Relaxed structures: Cmcm ZrSi2(010) on I4/mmm Ca4Sb2O(001)

8 cells of ZrSi2(010) on 5 of Ca4Sb2O(001), with [10-1] along [2-10]; the film is strained by +1.0% and +0.5% in the plane and −0.3% along its normal. The learned potential PET-MAD placed the film on the substrate, for up to three pairs of terminations. DFT then relaxed up to 6 Å on each side of the interface, with the rest of the substrate held and the rest of the film rigid, and the same atoms of each slab alone.

The interface (60 Ca, 15 O, 30 Sb, 64 Si and 32 Zr atoms), relaxed in r2SCAN+rVV10:
201
Lattice="4.679 9.358 0 -9.358 4.679 0 0 0 50.4" pbc="T T F"
Ca 0 0 6.999
Ca -4.679 4.679 6.999
Ca 0 4.679 6.999
Ca -4.679 9.357 6.999
Ca 0 9.357 6.999
Sb -2.343 2.341 7.235
Sb -7.022 7.02 7.235
Sb -2.343 7.02 7.235
Sb 2.336 7.02 7.235
Sb -2.343 11.699 7.235
Ca -4.678 2.338 9.525
Ca 0.001 2.338 9.525
Ca -7.02 4.676 9.524
O -4.679 4.677 9.468
Ca -2.341 4.676 9.524
O 0 4.677 9.468
Ca 2.338 4.676 9.524
Ca -4.678 7.017 9.525
Ca 0.001 7.017 9.525
O -4.679 9.356 9.468
Ca -2.341 9.355 9.524
O 0 9.356 9.468
Ca 2.338 9.355 9.524
O 4.679 9.356 9.468
Ca -4.678 11.696 9.525
Sb -2.34 2.34 11.792
Sb -7.018 7.019 11.792
Sb -2.339 7.019 11.792
Sb 2.34 7.019 11.792
Sb -2.34 11.697 11.792
Ca 0 0 12.214
Ca -4.679 4.679 12.214
Ca 0 4.679 12.214
Ca -4.679 9.358 12.214
Ca 0 9.358 12.214
Ca -2.34 2.34 14.968
Ca -7.018 7.019 14.968
Ca -2.339 7.019 14.968
Ca 2.34 7.019 14.968
Ca -2.34 11.697 14.968
Sb 0 0 15.39
Sb -4.679 4.679 15.39
Sb 0 4.679 15.39
Sb -4.679 9.358 15.39
Sb 0 9.358 15.39
Ca -4.679 2.339 17.654
O -2.34 2.34 17.654
Ca 0 2.34 17.654
Ca -7.018 4.679 17.654
Ca -2.34 4.679 17.654
Ca 2.339 4.679 17.654
O -7.018 7.019 17.654
Ca -4.679 7.019 17.654
O -2.339 7.019 17.654
Ca 0 7.018 17.654
O 2.34 7.019 17.654
Ca -2.34 9.358 17.654
Ca 2.339 9.358 17.654
Ca -4.679 11.697 17.654
O -2.34 11.697 17.654
Sb 0 0 19.918
Sb -4.679 4.679 19.918
Sb 0 4.679 19.918
Sb -4.679 9.358 19.918
Sb 0 9.358 19.918
Ca -2.34 2.34 20.34
Ca -7.018 7.019 20.34
Ca -2.339 7.019 20.34
Ca 2.34 7.019 20.34
Ca -2.34 11.697 20.34
Ca 0 0 23.094
Ca -4.679 4.679 23.094
Ca 0 4.679 23.094
Ca -4.679 9.358 23.094
Ca 0 9.358 23.094
Sb -2.34 2.34 23.516
Sb -7.018 7.019 23.516
Sb -2.339 7.019 23.516
Sb 2.34 7.019 23.516
Sb -2.34 11.697 23.516
Ca -0.013 2.334 25.669
Ca -7.017 4.665 25.672
O -4.673 4.668 25.711
O -0.005 4.689 25.709
Ca 2.34 4.692 25.672
Ca -4.665 7.023 25.669
O 4.67 9.35 25.701
O -4.669 9.365 25.7
Ca -4.675 2.351 25.825
Ca -2.338 4.679 25.807
Ca -0.002 7.007 25.824
Ca -2.353 9.359 25.824
Ca 2.354 9.357 25.825
Ca -4.678 11.697 25.815
O 0 9.358 25.913
Sb -7.017 7.018 27.801
Sb -2.277 2.354 28.137
Sb -2.397 7.003 28.135
Sb 2.367 6.955 28.155
Sb -2.365 11.761 28.155
Ca 0.094 4.425 28.304
Ca -9.106 4.797 28.329
Ca -4.769 4.933 28.303
Ca -4.928 9.238 28.331
Ca -0.001 9.359 28.369
Zr -2.334 4.676 30.774
Zr -7.012 7.016 30.833
Zr -4.671 11.695 30.772
Zr -5.955 3.426 30.941
Zr 1.289 5.926 30.942
Zr -1.277 1.277 30.977
Zr -3.389 8.076 30.975
Si 0.057 3.585 31.318
Si -8.28 4.718 31.348
Si -4.724 5.769 31.316
Si -5.743 9.314 31.349
Zr 0.008 9.355 31.289
Si -3.595 2.38 31.454
Si -1.071 6.973 31.453
Si 2.404 8.258 31.545
Si -2.389 10.452 31.542
Si 0.587 1.779 32.999
Si -4.102 4.12 33.03
Si -0.563 5.234 33.031
Si 2.97 6.405 33.041
Si -5.251 7.574 32.998
Si -2.956 12.306 33.041
Si -1.763 8.727 33.181
Si 1.777 9.985 33.183
Zr -1.743 2.947 33.927
Zr 1.772 4.08 33.904
Zr -6.437 5.273 33.904
Zr -2.922 6.407 33.927
Zr 0.609 7.578 33.941
Zr 4.115 8.769 33.917
Zr -4.101 9.942 33.917
Zr -0.596 11.133 33.941
Si -1.164 1.167 36.048
Si -5.843 3.507 36.048
Si -2.334 4.676 36.048
Si 1.175 5.846 36.048
Si -7.013 7.016 36.048
Si -3.504 8.186 36.048
Si 0.006 9.355 36.048
Si -4.673 11.695 36.048
Si -3.501 2.337 36.052
Si 0.008 3.507 36.052
Si -8.18 4.677 36.052
Si -4.671 5.846 36.052
Si -1.162 7.016 36.052
Si 2.348 8.186 36.052
Si -5.841 9.356 36.052
Si -2.331 10.525 36.052
Zr 0.591 1.753 38.184
Zr -4.088 4.092 38.184
Zr -0.578 5.262 38.184
Zr 2.931 6.432 38.184
Zr -5.257 7.602 38.184
Zr -1.748 8.771 38.184
Zr 1.761 9.941 38.184
Zr -2.918 12.28 38.184
Si -1.747 2.922 38.973
Si 1.762 4.092 38.973
Si -6.426 5.261 38.973
Si -2.917 6.431 38.973
Si 0.592 7.601 38.973
Si 4.101 8.771 38.973
Si -4.087 9.94 38.973
Si -0.578 11.11 38.973
Si -1.162 1.166 40.526
Si -5.841 3.505 40.526
Si -2.332 4.675 40.526
Si 1.177 5.845 40.526
Si -7.011 7.014 40.526
Si -3.502 8.184 40.526
Si 0.008 9.354 40.526
Si -4.671 11.693 40.526
Zr -3.503 2.334 41.262
Zr 0.006 3.503 41.262
Zr -8.182 4.673 41.262
Zr -4.672 5.843 41.262
Zr -1.163 7.013 41.262
Zr 2.346 8.182 41.262
Zr -5.842 9.352 41.262
Zr -2.333 10.522 41.262
Si 0.591 1.754 43.425
Si -1.749 2.915 43.425
Si -4.088 4.094 43.425
Si 1.761 4.085 43.425
Si -6.428 5.255 43.425
Si -0.578 5.264 43.425
Si -2.918 6.424 43.425
Si 2.931 6.433 43.425
Si -5.257 7.603 43.425
Si 0.591 7.594 43.425
Si -1.748 8.773 43.425
Si 4.1 8.764 43.425
Si -4.088 9.934 43.425
Si 1.761 9.943 43.425
Si -0.579 11.103 43.425
Si -2.918 12.282 43.425

The strained slab of Cmcm ZrSi2(010) alone (64 Si and 32 Zr atoms), relaxed in r2SCAN+rVV10:
96
Lattice="4.679 9.358 0 -9.358 4.679 0 0 0 25.6" pbc="T T F"
Si -3.498 2.336 5.911
Si -8.177 4.675 5.916
Si -1.159 7.015 5.917
Si -5.838 9.354 5.911
Zr -1.159 1.165 6.516
Zr -5.837 3.504 6.516
Zr -2.328 4.674 6.516
Zr 1.181 5.844 6.516
Zr -7.007 7.015 6.516
Zr -3.499 8.184 6.516
Zr 0.012 9.354 6.516
Zr -4.668 11.693 6.516
Si 0.011 3.504 7.231
Si -4.668 5.844 7.231
Si 2.351 8.183 7.231
Si -2.328 10.523 7.231
Si 0.642 1.612 8.539
Si -4.037 3.952 8.539
Si -0.619 5.396 8.54
Si 2.981 6.291 8.539
Si -5.298 7.736 8.54
Si -1.698 8.631 8.539
Si 1.72 10.075 8.54
Si -2.959 12.414 8.54
Zr -1.671 2.944 9.501
Zr 1.693 4.065 9.501
Zr -6.35 5.283 9.501
Zr -2.986 6.404 9.501
Zr 0.669 7.623 9.501
Zr 4.033 8.744 9.501
Zr -4.01 9.962 9.501
Zr -0.647 11.083 9.501
Si -1.16 1.164 11.625
Si -3.497 2.334 11.629
Si -5.839 3.504 11.625
Si 0.012 3.504 11.629
Si -8.176 4.674 11.629
Si -2.33 4.673 11.625
Si -4.667 5.843 11.629
Si 1.179 5.843 11.625
Si -7.009 7.013 11.625
Si -1.158 7.013 11.629
Si -3.5 8.183 11.625
Si 2.352 8.183 11.629
Si -5.837 9.353 11.629
Si 0.01 9.352 11.625
Si -2.327 10.523 11.629
Si -4.669 11.692 11.625
Zr 0.596 1.75 13.76
Zr -4.083 4.089 13.76
Zr -0.574 5.259 13.76
Zr 2.935 6.429 13.76
Zr -5.253 7.599 13.76
Zr -1.744 8.768 13.76
Zr 1.765 9.938 13.76
Zr -2.914 12.277 13.76
Si -1.743 2.919 14.55
Si 1.766 4.089 14.55
Si -6.422 5.258 14.55
Si -2.913 6.428 14.55
Si 0.596 7.598 14.55
Si 4.105 8.768 14.55
Si -4.083 9.937 14.55
Si -0.574 11.107 14.55
Si -1.158 1.163 16.103
Si -5.837 3.502 16.103
Si -2.328 4.672 16.103
Si 1.182 5.842 16.103
Si -7.007 7.011 16.103
Si -3.497 8.181 16.103
Si 0.012 9.351 16.103
Si -4.667 11.69 16.103
Zr -3.499 2.331 16.839
Zr 0.011 3.5 16.839
Zr -8.178 4.67 16.839
Zr -4.668 5.84 16.839
Zr -1.159 7.01 16.839
Zr 2.35 8.179 16.839
Zr -5.838 9.349 16.839
Zr -2.329 10.519 16.839
Si 0.595 1.751 19.002
Si -1.745 2.912 19.002
Si -4.084 4.091 19.002
Si 1.765 4.082 19.002
Si -6.423 5.252 19.002
Si -0.574 5.261 19.002
Si -2.914 6.421 19.002
Si 2.935 6.431 19.002
Si -5.253 7.6 19.002
Si 0.595 7.591 19.002
Si -1.744 8.77 19.002
Si 4.104 8.761 19.002
Si -4.084 9.931 19.002
Si 1.765 9.94 19.002
Si -0.575 11.1 19.002
Si -2.914 12.279 19.002

The interface (60 Ca, 15 O, 30 Sb, 64 Si and 32 Zr atoms), relaxed in r2SCAN+rVV10:
201
Lattice="4.679 9.358 0 -9.358 4.679 0 0 0 50.4" pbc="T T F"
Ca 0 0 6.936
Ca -4.679 4.679 6.936
Ca 0 4.679 6.936
Ca -4.679 9.357 6.936
Ca 0 9.357 6.936
Sb -2.343 2.341 7.172
Sb -7.022 7.02 7.172
Sb -2.343 7.02 7.172
Sb 2.336 7.02 7.172
Sb -2.343 11.699 7.172
O -4.679 4.677 9.405
O 0 4.677 9.405
O -4.679 9.356 9.405
O 0 9.356 9.405
O 4.679 9.356 9.405
Ca -4.678 2.338 9.463
Ca 0.001 2.338 9.463
Ca -7.02 4.676 9.462
Ca -2.341 4.676 9.462
Ca 2.338 4.676 9.462
Ca -4.678 7.017 9.463
Ca 0.001 7.017 9.463
Ca -2.341 9.355 9.462
Ca 2.338 9.355 9.462
Ca -4.678 11.696 9.463
Sb -2.34 2.34 11.729
Sb -7.018 7.019 11.729
Sb -2.339 7.019 11.729
Sb 2.34 7.019 11.729
Sb -2.34 11.697 11.729
Ca 0 0 12.152
Ca -4.679 4.679 12.152
Ca 0 4.679 12.152
Ca -4.679 9.358 12.152
Ca 0 9.358 12.152
Ca -2.34 2.34 14.906
Ca -7.018 7.019 14.906
Ca -2.339 7.019 14.906
Ca 2.34 7.019 14.906
Ca -2.34 11.697 14.906
Sb 0 0 15.328
Sb -4.679 4.679 15.328
Sb 0 4.679 15.328
Sb -4.679 9.358 15.328
Sb 0 9.358 15.328
Ca -4.679 2.339 17.592
O -2.34 2.34 17.592
Ca 0 2.34 17.592
Ca -7.018 4.679 17.592
Ca -2.34 4.679 17.592
Ca 2.339 4.679 17.592
O -7.018 7.019 17.592
Ca -4.679 7.019 17.592
O -2.339 7.019 17.592
Ca 0 7.018 17.592
O 2.34 7.019 17.592
Ca -2.34 9.358 17.592
Ca 2.339 9.358 17.592
Ca -4.679 11.697 17.592
O -2.34 11.697 17.592
Sb 0 0 19.856
Sb -4.679 4.679 19.856
Sb 0 4.679 19.856
Sb -4.679 9.358 19.856
Sb 0 9.358 19.856
Ca -2.34 2.34 20.278
Ca -7.018 7.019 20.278
Ca -2.339 7.019 20.278
Ca 2.34 7.019 20.278
Ca -2.34 11.697 20.278
Ca 0 0 23.032
Ca -4.679 4.679 23.032
Ca 0 4.679 23.032
Ca -4.679 9.358 23.032
Ca 0 9.358 23.032
Sb -2.34 2.34 23.454
Sb -7.018 7.019 23.454
Sb -2.339 7.019 23.454
Sb 2.34 7.019 23.454
Sb -2.34 11.697 23.454
O -0.001 4.679 25.646
O -4.678 9.363 25.648
O 0.002 9.36 25.576
Ca -4.675 2.338 25.658
Ca 0.016 2.338 25.697
O -9.355 4.677 25.654
Ca -7.013 4.696 25.698
O -4.674 4.684 25.651
Ca -2.337 4.682 25.673
Ca -4.69 7.026 25.697
Ca 0 7.024 25.661
Ca -7.02 9.346 25.696
Ca -2.335 9.362 25.664
Ca 2.338 9.355 25.665
Ca -4.677 11.698 25.68
Sb -2.351 2.33 27.93
Sb -2.318 7.038 27.942
Sb -2.322 11.691 27.943
Sb -7.013 7.024 27.956
Sb 2.328 7.028 27.952
Ca 0.006 9.365 28.337
Ca 0 4.641 28.362
Ca -9.304 4.688 28.371
Ca -4.669 4.724 28.357
Ca -4.728 9.358 28.38
Si -3.504 2.348 30.39
Si -1.131 7.049 30.397
Si 2.36 8.231 30.403
Si -2.315 10.529 30.406
Si -0.002 3.541 31.123
Si -4.632 5.86 31.117
Si -8.176 4.686 31.156
Si -5.811 9.393 31.172
Zr -1.208 1.211 31.423
Zr -5.846 3.467 31.417
Zr -2.317 4.701 31.447
Zr 1.216 5.935 31.411
Zr -6.995 7.039 31.378
Zr -3.423 8.189 31.424
Zr 0.022 9.379 31.462
Zr -4.653 11.72 31.473
Si 0.6 1.789 33.541
Si -1.736 2.955 33.543
Si -4.084 4.117 33.532
Si 1.795 4.129 33.544
Si -6.425 5.274 33.545
Si -0.547 5.285 33.531
Si -2.894 6.446 33.544
Si 2.953 6.462 33.542
Si -5.23 7.612 33.542
Si 0.609 7.631 33.532
Si -1.724 8.795 33.532
Si 4.12 8.815 33.54
Si -4.07 9.945 33.541
Si 1.775 9.963 33.531
Si -0.56 11.128 33.533
Si -2.904 12.298 33.544
Zr -3.485 2.361 35.699
Zr 0.024 3.53 35.699
Zr -8.164 4.7 35.699
Zr -4.655 5.87 35.699
Zr -1.146 7.04 35.699
Zr 2.364 8.209 35.699
Zr -5.825 9.379 35.699
Zr -2.315 10.549 35.699
Si -1.145 1.19 36.488
Si -5.824 3.53 36.488
Si -2.315 4.7 36.488
Si 1.195 5.869 36.488
Si -6.994 7.039 36.488
Si -3.484 8.209 36.488
Si 0.025 9.379 36.488
Si -4.654 11.718 36.488
Si -1.728 2.946 38.026
Si 1.781 4.116 38.026
Si -6.407 5.286 38.026
Si -2.898 6.455 38.026
Si 0.612 7.625 38.026
Si 4.121 8.795 38.026
Si -4.067 9.964 38.026
Si -0.558 11.134 38.026
Zr 0.61 1.776 38.815
Zr -4.069 4.116 38.815
Zr -0.559 5.286 38.815
Zr 2.95 6.455 38.815
Zr -5.238 7.625 38.815
Zr -1.729 8.795 38.815
Zr 1.78 9.965 38.815
Zr -2.899 12.304 38.815
Si -1.144 1.195 40.964
Si -3.483 2.362 40.96
Si -5.823 3.535 40.964
Si 0.026 3.531 40.96
Si -8.162 4.701 40.96
Si -2.314 4.705 40.964
Si -4.653 5.871 40.96
Si 1.196 5.874 40.964
Si -6.993 7.044 40.964
Si -1.143 7.041 40.96
Si -3.483 8.214 40.964
Si 2.366 8.21 40.96
Si -5.822 9.38 40.96
Si 0.026 9.383 40.964
Si -2.313 10.55 40.96
Si -4.653 11.723 40.964
Zr -1.731 2.946 43.074
Zr 1.778 4.116 43.074
Zr -6.41 5.286 43.074
Zr -2.901 6.455 43.074
Zr 0.608 7.625 43.074
Zr 4.117 8.795 43.074
Zr -4.071 9.965 43.074
Zr -0.562 11.134 43.074
Si 0.608 1.776 43.63
Si -4.071 4.115 43.63
Si -0.562 5.285 43.63
Si 2.948 6.455 43.63
Si -5.241 7.625 43.63
Si -1.731 8.794 43.63
Si 1.778 9.964 43.63
Si -2.901 12.303 43.63

The strained slab of Cmcm ZrSi2(010) alone (64 Si and 32 Zr atoms), relaxed in r2SCAN+rVV10:
96
Lattice="4.679 9.358 0 -9.358 4.679 0 0 0 25.92" pbc="T T F"
Si -3.47 2.374 6.608
Si -8.149 4.713 6.643
Si -4.639 5.883 6.641
Si -1.13 7.053 6.643
Si 2.379 8.222 6.641
Si -5.81 9.392 6.609
Si -2.3 10.562 6.638
Si 0.04 3.543 6.658
Zr -1.131 1.205 7.173
Zr -5.809 3.541 7.172
Zr -2.299 4.712 7.173
Zr 1.21 5.881 7.173
Zr -6.979 7.054 7.173
Zr -3.47 8.225 7.172
Zr 0.038 9.394 7.172
Zr -4.638 11.729 7.172
Si 0.625 1.79 9.297
Si -1.714 2.96 9.297
Si -4.054 4.13 9.296
Si 1.794 4.129 9.297
Si -6.393 5.299 9.298
Si -0.544 5.298 9.297
Si -2.885 6.47 9.298
Si 2.965 6.469 9.296
Si -5.223 7.637 9.295
Si 0.625 7.639 9.298
Si -1.715 8.809 9.296
Si 4.134 8.808 9.298
Si -4.054 9.979 9.296
Si 1.795 9.977 9.295
Si -0.545 11.148 9.296
Si -2.884 12.316 9.296
Zr -3.47 2.374 11.442
Zr 0.04 3.544 11.442
Zr -8.149 4.714 11.442
Zr -4.639 5.883 11.442
Zr -1.13 7.053 11.442
Zr 2.379 8.223 11.442
Zr -5.809 9.393 11.442
Zr -2.3 10.562 11.442
Si -1.129 1.204 12.231
Si -5.809 3.543 12.231
Si -2.299 4.713 12.231
Si 1.21 5.883 12.231
Si -6.978 7.052 12.231
Si -3.469 8.222 12.231
Si 0.04 9.392 12.231
Si -4.639 11.731 12.231
Si -1.713 2.959 13.769
Si 1.797 4.129 13.769
Si -6.392 5.299 13.769
Si -2.882 6.469 13.769
Si 0.627 7.638 13.769
Si 4.136 8.808 13.769
Si -4.052 9.978 13.769
Si -0.543 11.148 13.769
Zr 0.626 1.79 14.559
Zr -4.053 4.129 14.559
Zr -0.544 5.299 14.559
Zr 2.965 6.469 14.559
Zr -5.223 7.638 14.559
Zr -1.714 8.808 14.559
Zr 1.796 9.978 14.559
Zr -2.883 12.318 14.559
Si -1.129 1.209 16.708
Si -3.467 2.375 16.703
Si -5.808 3.548 16.708
Si 0.042 3.545 16.703
Si -8.146 4.715 16.703
Si -2.298 4.718 16.708
Si -4.637 5.884 16.703
Si 1.211 5.888 16.708
Si -6.977 7.057 16.708
Si -1.128 7.054 16.703
Si -3.468 8.227 16.708
Si 2.381 8.224 16.703
Si -5.807 9.394 16.703
Si 0.041 9.397 16.708
Si -2.298 10.563 16.703
Si -4.638 11.736 16.708
Zr -1.716 2.96 18.818
Zr 1.793 4.129 18.818
Zr -6.395 5.299 18.818
Zr -2.886 6.469 18.818
Zr 0.624 7.639 18.818
Zr 4.133 8.808 18.818
Zr -4.055 9.978 18.818
Zr -0.546 11.148 18.818
Si 0.624 1.789 19.373
Si -4.055 4.129 19.373
Si -0.546 5.298 19.373
Si 2.963 6.468 19.373
Si -5.225 7.638 19.373
Si -1.716 8.808 19.373
Si 1.793 9.977 19.373
Si -2.886 12.317 19.373

The interface (60 Ca, 15 O, 30 Sb, 64 Si and 32 Zr atoms), relaxed in r2SCAN+rVV10:
201
Lattice="4.679 9.358 0 -9.358 4.679 0 0 0 50.4" pbc="T T F"
Ca 0 0 7.052
Ca -4.679 4.679 7.052
Ca 0 4.679 7.052
Ca -4.679 9.357 7.052
Ca 0 9.357 7.052
Sb -2.343 2.341 7.288
Sb -7.022 7.02 7.288
Sb -2.343 7.02 7.288
Sb 2.336 7.02 7.288
Sb -2.343 11.699 7.288
O -4.679 4.677 9.521
O 0 4.677 9.521
O -4.679 9.356 9.521
O 0 9.356 9.521
O 4.679 9.356 9.521
Ca -4.678 2.338 9.578
Ca 0.001 2.338 9.578
Ca -7.02 4.676 9.577
Ca -2.341 4.676 9.577
Ca 2.338 4.676 9.577
Ca -4.678 7.017 9.578
Ca 0.001 7.017 9.578
Ca -2.341 9.355 9.577
Ca 2.338 9.355 9.577
Ca -4.678 11.696 9.578
Sb -2.34 2.34 11.845
Sb -7.018 7.019 11.845
Sb -2.339 7.019 11.845
Sb 2.34 7.019 11.845
Sb -2.34 11.697 11.845
Ca 0 0 12.267
Ca -4.679 4.679 12.267
Ca 0 4.679 12.267
Ca -4.679 9.358 12.267
Ca 0 9.358 12.267
Ca -2.34 2.34 15.021
Ca -7.018 7.019 15.021
Ca -2.339 7.019 15.021
Ca 2.34 7.019 15.021
Ca -2.34 11.697 15.021
Sb 0 0 15.443
Sb -4.679 4.679 15.443
Sb 0 4.679 15.443
Sb -4.679 9.358 15.443
Sb 0 9.358 15.443
Ca -4.679 2.339 17.707
O -2.34 2.34 17.707
Ca 0 2.34 17.707
Ca -7.018 4.679 17.707
Ca -2.34 4.679 17.707
Ca 2.339 4.679 17.707
O -7.018 7.019 17.707
Ca -4.679 7.019 17.707
O -2.339 7.019 17.707
Ca 0 7.018 17.707
O 2.34 7.019 17.707
Ca -2.34 9.358 17.707
Ca 2.339 9.358 17.707
Ca -4.679 11.697 17.707
O -2.34 11.697 17.707
Sb 0 0 19.971
Sb -4.679 4.679 19.971
Sb 0 4.679 19.971
Sb -4.679 9.358 19.971
Sb 0 9.358 19.971
Ca -2.34 2.34 20.393
Ca -7.018 7.019 20.393
Ca -2.339 7.019 20.393
Ca 2.34 7.019 20.393
Ca -2.34 11.697 20.393
Ca 0 0 23.148
Ca -4.679 4.679 23.148
Ca 0 4.679 23.148
Ca -4.679 9.358 23.148
Ca 0 9.358 23.148
Sb -2.34 2.34 23.57
Sb -7.018 7.019 23.57
Sb -2.339 7.019 23.57
Sb 2.34 7.019 23.57
Sb -2.34 11.697 23.57
O -4.694 4.675 25.671
Ca -2.343 4.684 25.718
O 0.002 4.663 25.667
Ca -4.673 7.023 25.716
Ca -0.006 7.013 25.716
O -4.68 9.373 25.668
Ca -2.335 9.352 25.718
O 0.016 9.36 25.67
O 0.001 -0.001 25.838
Ca -4.678 2.338 25.803
Ca 0.001 2.351 25.844
Ca -7.007 4.679 25.845
Ca 2.34 4.679 25.803
Ca 2.329 9.357 25.846
Ca -4.679 11.685 25.843
Sb -2.34 7.018 27.823
Sb -2.385 2.397 28.114
Sb 2.281 6.971 28.107
Sb -6.956 7.064 28.107
Sb -2.293 11.636 28.113
Ca -4.494 4.798 28.39
Ca -0.118 4.867 28.401
Ca -4.558 9.171 28.396
Ca -0.187 9.235 28.392
Ca -4.676 14.034 28.536
Si -2.904 2.955 30.803
Si 1.726 6.425 30.802
Si -6.395 7.594 30.802
Si -1.766 11.069 30.803
Si -5.295 4.111 31.04
Si 0.583 4.058 31.039
Si -1.776 5.225 30.965
Si -4.123 6.447 30.957
Si -0.545 7.572 30.956
Si -2.892 8.798 30.962
Si 0.627 9.911 31.039
Si -5.252 9.963 31.04
Si -0.474 1.677 31.07
Si -7.667 5.145 31.055
Si 3 8.878 31.054
Si -4.194 12.346 31.068
Zr -1.171 3.487 33.115
Zr -5.858 5.851 33.121
Zr -2.334 7.011 33.061
Zr 1.19 8.169 33.12
Zr -7.013 9.349 33.093
Zr -3.497 10.534 33.114
Zr 0.006 11.689 33.078
Zr -4.673 14.029 33.284
Si -6.996 3.503 33.901
Si -3.51 4.674 33.885
Si 0.003 5.835 33.871
Si -8.182 7.023 33.898
Si -4.67 8.185 33.872
Si -1.157 9.347 33.885
Si 2.328 10.518 33.901
Si -5.843 11.677 33.898
Si -2.918 2.916 35.449
Si 0.591 4.086 35.449
Si -7.597 5.256 35.449
Si -4.088 6.426 35.449
Si -0.579 7.595 35.449
Si 2.931 8.765 35.449
Si -5.258 9.935 35.449
Si -1.748 11.105 35.449
Zr -0.58 1.747 36.239
Zr -5.259 4.086 36.239
Zr -1.749 5.256 36.239
Zr 1.76 6.426 36.239
Zr -6.428 7.595 36.239
Zr -2.919 8.765 36.239
Zr 0.59 9.935 36.239
Zr -4.089 12.274 36.239
Si -1.167 3.5 38.368
Si -3.504 4.67 38.372
Si -5.846 5.84 38.368
Si 0.005 5.84 38.372
Si -8.183 7.01 38.372
Si -2.337 7.009 38.368
Si -4.674 8.179 38.372
Si 1.173 8.179 38.368
Si -7.016 9.349 38.368
Si -1.164 9.349 38.372
Si -3.506 10.518 38.368
Si 2.345 10.519 38.372
Si -5.843 11.689 38.372
Si 0.003 11.688 38.368
Si -2.334 12.858 38.372
Si -4.676 14.028 38.368
Zr -2.92 2.917 40.478
Zr 0.589 4.087 40.478
Zr -7.599 5.257 40.478
Zr -4.09 6.427 40.478
Zr -0.581 7.596 40.478
Zr 2.928 8.766 40.478
Zr -5.26 9.936 40.478
Zr -1.751 11.106 40.478
Si -0.58 1.747 41.372
Si -5.259 4.086 41.372
Si -1.75 5.256 41.372
Si 1.76 6.426 41.372
Si -6.429 7.595 41.372
Si -2.919 8.765 41.372
Si 0.59 9.935 41.372
Si -4.089 12.274 41.372
Si -1.169 3.503 43.061
Si -5.848 5.843 43.061
Si -2.339 7.012 43.061
Si 1.17 8.182 43.061
Si -7.018 9.352 43.061
Si -3.509 10.521 43.061
Si 0 11.691 43.061
Si -4.679 14.031 43.061
Zr -3.509 4.673 43.389
Zr 0 5.842 43.389
Zr -8.188 7.012 43.389
Zr -4.679 8.182 43.389
Zr -1.17 9.351 43.389
Zr 2.339 10.521 43.389
Zr -5.849 11.691 43.389
Zr -2.34 12.861 43.389

The strained slab of Cmcm ZrSi2(010) alone (64 Si and 32 Zr atoms), relaxed in r2SCAN+rVV10:
96
Lattice="4.679 9.358 0 -9.358 4.679 0 0 0 25.6" pbc="T T F"
Si -0.577 1.746 6.599
Si -2.915 2.911 6.569
Si -5.256 4.085 6.599
Si 0.594 4.081 6.569
Si -7.594 5.251 6.569
Si -1.747 5.255 6.599
Si -4.085 6.421 6.569
Si 1.762 6.425 6.599
Si -6.426 7.594 6.599
Si -0.576 7.59 6.569
Si -2.916 8.764 6.599
Si 2.933 8.76 6.569
Si -5.255 9.93 6.569
Si 0.593 9.934 6.599
Si -1.746 11.099 6.569
Si -4.086 12.273 6.599
Zr -1.161 3.498 8.787
Zr -5.84 5.838 8.787
Zr -2.331 7.007 8.787
Zr 1.178 8.177 8.787
Zr -7.01 9.347 8.787
Zr -3.501 10.516 8.787
Zr 0.008 11.686 8.787
Zr -4.67 14.026 8.787
Si -3.501 4.668 9.453
Si 0.008 5.838 9.453
Si -8.18 7.007 9.453
Si -4.671 8.177 9.453
Si -1.161 9.347 9.453
Si 2.348 10.516 9.453
Si -5.84 11.686 9.453
Si -2.331 12.856 9.453
Si -2.916 2.913 11.056
Si 0.594 4.083 11.056
Si -7.594 5.253 11.056
Si -4.085 6.422 11.056
Si -0.576 7.592 11.056
Si 2.933 8.762 11.056
Si -5.255 9.932 11.056
Si -1.746 11.101 11.056
Zr -0.577 1.743 11.845
Zr -5.256 4.083 11.845
Zr -1.747 5.253 11.845
Zr 1.763 6.422 11.845
Zr -6.426 7.592 11.845
Zr -2.916 8.762 11.845
Zr 0.593 9.932 11.845
Zr -4.086 12.271 11.845
Si -1.164 3.497 13.975
Si -3.501 4.667 13.979
Si -5.843 5.836 13.975
Si 0.008 5.837 13.979
Si -8.18 7.006 13.979
Si -2.334 7.006 13.975
Si -4.671 8.176 13.979
Si 1.175 8.176 13.975
Si -7.013 9.345 13.975
Si -1.162 9.346 13.979
Si -3.504 10.515 13.975
Si 2.347 10.515 13.979
Si -5.841 11.685 13.979
Si 0.006 11.685 13.975
Si -2.331 12.855 13.979
Si -4.673 14.024 13.975
Zr -2.918 2.914 16.084
Zr 0.592 4.084 16.084
Zr -7.597 5.254 16.084
Zr -4.087 6.423 16.084
Zr -0.578 7.593 16.084
Zr 2.931 8.763 16.084
Zr -5.257 9.933 16.084
Zr -1.748 11.102 16.084
Si -0.577 1.743 16.979
Si -5.256 4.083 16.979
Si -1.747 5.253 16.979
Si 1.762 6.422 16.979
Si -6.426 7.592 16.979
Si -2.917 8.762 16.979
Si 0.592 9.932 16.979
Si -4.086 12.271 16.979
Si -1.167 3.5 18.668
Si -5.846 5.839 18.668
Si -2.337 7.009 18.668
Si 1.173 8.179 18.668
Si -7.016 9.348 18.668
Si -3.506 10.518 18.668
Si 0.003 11.688 18.668
Si -4.676 14.027 18.668
Zr -3.507 4.669 18.996
Zr 0.002 5.839 18.996
Zr -8.186 7.009 18.996
Zr -4.676 8.178 18.996
Zr -1.167 9.348 18.996
Zr 2.342 10.518 18.996
Zr -5.846 11.688 18.996
Zr -2.337 12.857 18.996
